Relaxed structures: Pnma CaZrO3(100) on Fd-3m Si(110)

1 cell of CaZrO3(100) on 2 of Si(110), with [001] along [001]; the film is strained by −2.5% and −4.0% in the plane and +2.2% along its normal. The learned potential PET-MAD placed the film on the substrate, for up to three pairs of terminations. DFT then relaxed up to 6 Å on each side of the interface, with the rest of the substrate held and the rest of the film rigid, and the same atoms of each slab alone.

The interface (14 Ca, 4 H, 42 O, 48 Si and 14 Zr atoms), relaxed in r2SCAN+rVV10:
122
Lattice="0 5.431 0 -7.6806 0 0 0 0 57.6" pbc="T T F"
H -7.673 2.223 7.19
H -3.832 2.223 7.19
H -5.749 4.58 7.189
H -1.909 4.58 7.189
Si -5.753 0.02 8.405
Si -1.913 0.02 8.405
Si -7.672 1.355 8.406
Si -3.832 1.355 8.406
Si -7.675 2.723 10.306
Si -3.835 2.723 10.306
Si -5.754 4.077 10.304
Si -1.914 4.077 10.304
Si -5.758 0.004 12.219
Si -1.918 0.004 12.219
Si -7.677 1.359 12.218
Si -3.836 1.359 12.218
Si -3.84 2.716 14.133
Si 0 2.716 14.133
Si -5.76 4.073 14.133
Si -1.92 4.073 14.133
Si -5.76 0 16.053
Si -1.92 0 16.053
Si -3.84 1.358 16.053
Si 0 1.358 16.053
Si -3.84 2.716 17.973
Si 0 2.716 17.973
Si -5.76 4.073 17.973
Si -1.92 4.073 17.973
Si -5.76 0 19.893
Si -1.92 0 19.893
Si -3.84 1.358 19.893
Si 0 1.358 19.893
Si -3.84 2.716 21.813
Si 0 2.716 21.813
Si -5.76 4.073 21.813
Si -1.92 4.073 21.813
Si -5.76 0 23.733
Si -1.92 0 23.733
Si -3.84 1.358 23.733
Si 0 1.358 23.733
Si -1.927 4.061 25.641
Si -7.678 2.716 25.658
Si -3.856 2.715 25.658
Si -5.766 4.086 25.667
Si -1.93 5.429 27.538
Si -3.841 1.358 27.583
Si -0.014 1.351 27.578
Si -5.768 5.426 27.607
Si -0.099 2.745 29.469
Si -3.796 2.753 29.478
Si -1.93 4.245 29.541
Si -5.78 4.128 29.569
O -3.729 1.85 30.908
O -0.224 1.851 30.9
Zr -3.899 5.414 31.913
Zr -0.124 5.414 31.909
Ca -5.839 2.625 32.015
O -5.848 0.501 32.339
Ca -1.996 2.669 32.416
O -2.013 5.023 32.507
O -7.364 3.835 33.147
O -4.334 3.84 33.158
O -3.629 1.185 33.664
O -0.398 1.186 33.659
Ca -5.849 5.401 34.536
O -2.008 3.323 34.691
Ca -2.011 0.11 35.044
Zr -3.933 2.762 34.959
Zr -0.084 2.761 34.96
O -5.85 2.124 35.202
O -7.3 4.44 36.075
O -4.401 4.439 36.078
O -3.479 1.702 36.669
O -0.541 1.701 36.668
Ca -5.845 2.836 37.482
O -2.009 4.826 37.563
Zr -3.93 0.038 37.846
Zr -0.089 0.037 37.844
O -5.851 0.681 38.129
Ca -2.012 2.67 38.209
O -7.317 3.803 39.022
O -4.38 3.805 39.022
O -3.478 1.089 39.614
O -0.541 1.09 39.614
Ca -5.853 5.385 40.429
O -2.01 3.397 40.511
Zr -3.929 2.753 40.792
Zr -0.089 2.753 40.79
O -5.848 2.109 41.074
Ca -2.006 0.122 41.154
O -7.318 4.416 41.969
O -4.384 4.418 41.968
O -3.479 1.702 42.561
O -0.541 1.701 42.56
Ca -5.845 2.836 43.374
O -2.009 4.826 43.455
Zr -3.93 0.038 43.738
Zr -0.089 0.037 43.736
O -5.851 0.681 44.021
Ca -2.012 2.67 44.1
O -7.317 3.803 44.914
O -4.38 3.805 44.914
O -3.465 1.11 45.473
O -0.557 1.109 45.473
Ca -5.851 5.377 46.315
O -2.01 3.408 46.416
Zr -3.919 2.724 46.699
Zr -0.1 2.724 46.697
Ca -2.011 0.157 46.981
O -5.85 2.131 46.997
O -7.425 4.467 47.838
O -4.271 4.47 47.835
O -3.482 1.604 48.365
O -0.536 1.602 48.364
Ca -5.855 2.683 49.366
Zr -3.979 5.311 49.66
Zr -0.043 5.31 49.662
Ca -2.011 2.55 49.947
O -5.851 0.568 50.104
O -2.012 0.219 50.229
O -4.016 3.536 50.423
O -0.01 3.537 50.428

The strained slab of Pnma CaZrO3(100) alone (14 Ca, 42 O and 14 Zr atoms), relaxed in r2SCAN+rVV10:
70
Lattice="0 5.431 0 -7.6806 0 0 0 0 33.6" pbc="T T F"
O -3.852 1.954 7.159
O -0.192 1.953 7.158
O -5.862 5.295 7.386
O -2.022 4.921 7.481
Ca -5.863 2.942 7.636
Zr -3.888 0.183 7.925
Zr -0.156 0.183 7.925
Ca -2.021 2.805 8.228
O -7.342 3.892 9.219
O -4.385 3.892 9.219
O -3.596 1.033 9.749
O -0.45 1.033 9.748
O -2.023 3.364 10.605
Ca -5.863 5.334 10.588
Zr -3.954 2.772 10.893
Zr -0.092 2.772 10.895
O -5.863 2.085 11.165
Ca -2.023 0.121 11.283
O -7.316 4.394 12.107
O -4.41 4.393 12.108
O -3.493 1.694 12.678
O -0.555 1.694 12.677
Ca -5.859 2.829 13.491
O -2.023 4.818 13.572
Zr -3.944 0.031 13.855
Zr -0.103 0.029 13.854
O -5.866 0.673 14.139
Ca -2.026 2.662 14.218
O -7.332 3.796 15.031
O -4.394 3.797 15.031
O -3.493 1.081 15.623
O -0.555 1.082 15.623
Ca -5.867 5.377 16.438
O -2.024 3.389 16.52
Zr -3.943 2.745 16.801
Zr -0.103 2.745 16.799
O -5.862 2.102 17.083
Ca -2.02 0.115 17.163
O -7.332 4.408 17.978
O -4.398 4.41 17.977
O -3.493 1.694 18.57
O -0.555 1.694 18.569
Ca -5.859 2.829 19.383
O -2.023 4.818 19.464
Zr -3.944 0.031 19.747
Zr -0.103 0.029 19.745
O -5.866 0.673 20.03
Ca -2.026 2.662 20.11
O -7.332 3.796 20.923
O -4.394 3.797 20.923
O -3.479 1.103 21.482
O -0.571 1.101 21.482
Ca -5.865 5.369 22.324
O -2.024 3.401 22.425
Zr -3.934 2.716 22.708
Zr -0.114 2.716 22.706
Ca -2.025 0.15 22.991
O -5.864 2.123 23.006
O -7.439 4.459 23.847
O -4.286 4.462 23.844
O -3.496 1.597 24.374
O -0.55 1.594 24.373
Ca -5.869 2.675 25.375
Zr -3.993 5.304 25.67
Zr -0.057 5.302 25.671
Ca -2.026 2.542 25.956
O -5.865 0.56 26.113
O -2.026 0.211 26.238
O -4.03 3.529 26.432
O -0.024 3.529 26.437
